Relaxed structures: F-43m SiGe(110) on P21/m PbTi3O7(100)

2 cells of SiGe(110) on 1 of PbTi3O7(100), with [1-10] along [010]; the film is strained by −2.6% and −3.1% in the plane and +2.0% along its normal. The learned potential PET-MAD placed the film on the substrate, for up to three pairs of terminations. DFT then relaxed up to 6 Å on each side of the interface, with the rest of the substrate held and the rest of the film rigid, and the same atoms of each slab alone.

The interface (Ge24H4O42Pb6Si24Ti18), relaxed in r2SCAN+rVV10:
118
Lattice="3.8079 0 0 0 10.7219 0 0 0 57.6" pbc="T T F"
Pb 2.676 4.617 6.8
O 1.058 6.358 7.145
O 0.904 3.631 7.802
O 0.967 9.135 8.238
O 2.85 0.628 8.365
Ti 2.87 9.646 8.607
Ti 0.983 7.157 8.693
O 2.878 7.548 9.059
Ti 0.921 3.531 9.626
O 0.952 5.494 9.684
O 2.834 3.2 9.77
O 0.935 1.581 10.121
Ti 2.84 1.295 10.262
O 2.861 9.925 10.445
O 0.963 7.807 10.992
Ti 2.865 8.136 11.307
Ti 0.963 5.779 11.624
O 2.862 6.202 11.641
O 0.942 3.971 11.652
O 2.846 1.447 12.123
O 2.856 8.655 12.984
Pb 0.952 0.259 13.227
Pb 2.856 3.487 13.318
O 0.952 5.813 13.56
O 0.952 2.308 14.357
O 0.952 8.257 14.943
Ti 2.856 8.668 14.922
O 2.856 10.488 14.898
Ti 0.952 6.254 15.275
O 2.856 6.673 15.597
O 0.952 4.526 16.098
Ti 0.952 2.537 16.196
O 2.856 2.223 16.36
O 0.952 0.587 16.702
Ti 2.856 0.273 16.866
O 2.856 9.005 16.964
O 0.952 6.858 17.465
Ti 2.856 7.278 17.787
Ti 0.952 4.864 18.14
O 2.856 5.274 18.119
O 0.952 3.043 18.164
O 2.856 0.502 18.706
O 2.856 7.719 19.502
Pb 0.952 10.045 19.744
Pb 2.856 2.55 19.835
O 0.952 4.876 20.078
O 0.952 1.388 20.924
Ti 2.857 7.782 21.435
O 2.856 9.562 21.388
O 0.953 7.328 21.458
Ti 0.953 5.394 21.755
O 2.857 5.736 22.138
Ti 0.952 1.547 22.735
O 0.953 3.637 22.709
O 2.857 1.381 22.975
O 0.952 10.439 23.2
O 2.857 8.054 23.447
Ti 2.856 10.082 23.49
O 0.953 6.025 24.085
Ti 2.857 6.47 24.371
Ti 0.952 4.064 24.523
O 2.857 4.454 24.728
O 0.954 2.217 24.926
O 2.855 10.07 25.185
O 2.859 6.837 26.166
Si 0.956 2.106 26.596
Pb 0.953 9.449 26.772
Ge 2.86 0.978 27.536
Ge 0.956 4.449 27.564
Si 2.86 5.892 27.57
Si 0.958 8.755 29.524
Ge 2.862 7.324 29.553
Ge 2.861 2.02 29.735
Si 0.957 3.4 29.74
Si 2.861 6.087 31.605
Ge 0.957 9.967 31.588
Si 2.861 0.634 31.653
Ge 0.957 4.729 31.677
Ge 2.861 1.987 33.619
Si 0.958 3.366 33.619
Ge 2.861 7.348 33.619
Si 0.958 8.727 33.619
Si 2.862 0.685 35.614
Ge 0.957 4.667 35.613
Si 2.862 6.046 35.614
Ge 0.957 10.028 35.613
Ge 2.861 1.987 37.608
Si 0.958 3.366 37.608
Ge 2.861 7.348 37.608
Si 0.958 8.727 37.608
Si 2.862 0.685 39.603
Ge 0.957 4.667 39.602
Si 2.862 6.046 39.603
Ge 0.957 10.028 39.602
Ge 2.861 1.987 41.597
Si 0.958 3.366 41.597
Ge 2.861 7.348 41.597
Si 0.958 8.727 41.597
Si 2.862 0.685 43.592
Ge 0.957 4.667 43.591
Si 2.862 6.046 43.592
Ge 0.957 10.028 43.591
Ge 2.862 1.986 45.58
Si 0.957 3.365 45.582
Ge 2.862 7.347 45.58
Si 0.957 8.725 45.582
Si 2.863 0.693 47.577
Ge 0.96 4.668 47.57
Si 2.863 6.054 47.577
Ge 0.96 10.029 47.57
Ge 2.864 2.008 49.551
Si 0.96 3.375 49.563
Ge 2.864 7.369 49.551
Si 0.96 8.736 49.563
H 0.96 4.303 50.731
H 0.96 9.664 50.731
H 2.866 1.06 50.761
H 2.866 6.421 50.761

The strained slab of F-43m SiGe(110) alone (Ge24H4Si24), relaxed in r2SCAN+rVV10:
52
Lattice="3.8079 0 0 0 10.7219 0 0 0 38.4" pbc="T T F"
Ge 0.863 4.356 7.454
Ge 1.05 9.714 7.453
Si 2.968 0.187 8.264
Si 2.753 5.549 8.266
Si 1.01 3.38 9.725
Si 0.905 8.742 9.726
Ge 2.912 1.964 9.822
Ge 2.811 7.326 9.824
Si 2.859 0.66 11.832
Ge 0.966 4.63 11.78
Si 2.865 6.021 11.832
Ge 0.95 9.993 11.781
Ge 2.86 1.972 13.806
Si 0.958 3.351 13.806
Ge 2.86 7.333 13.806
Si 0.958 8.712 13.806
Si 2.862 0.67 15.801
Ge 0.956 4.652 15.8
Si 2.862 6.031 15.801
Ge 0.956 10.014 15.8
Ge 2.86 1.972 17.795
Si 0.958 3.351 17.795
Ge 2.86 7.333 17.795
Si 0.958 8.712 17.795
Si 2.862 0.67 19.79
Ge 0.956 4.652 19.789
Si 2.862 6.031 19.79
Ge 0.956 10.014 19.789
Ge 2.86 1.972 21.784
Si 0.958 3.351 21.784
Ge 2.86 7.333 21.784
Si 0.958 8.712 21.784
Si 2.862 0.67 23.779
Ge 0.956 4.652 23.778
Si 2.862 6.031 23.779
Ge 0.956 10.014 23.778
Ge 2.862 1.972 25.767
Si 0.957 3.35 25.769
Ge 2.862 7.332 25.767
Si 0.957 8.711 25.769
Si 2.863 0.679 27.764
Ge 0.959 4.653 27.757
Si 2.863 6.04 27.764
Ge 0.959 10.014 27.757
Ge 2.863 1.993 29.738
Ge 2.863 7.354 29.738
Si 0.96 3.36 29.75
Si 0.96 8.721 29.75
H 2.866 1.046 30.948
H 0.96 4.288 30.918
H 2.866 6.407 30.948
H 0.96 9.649 30.918
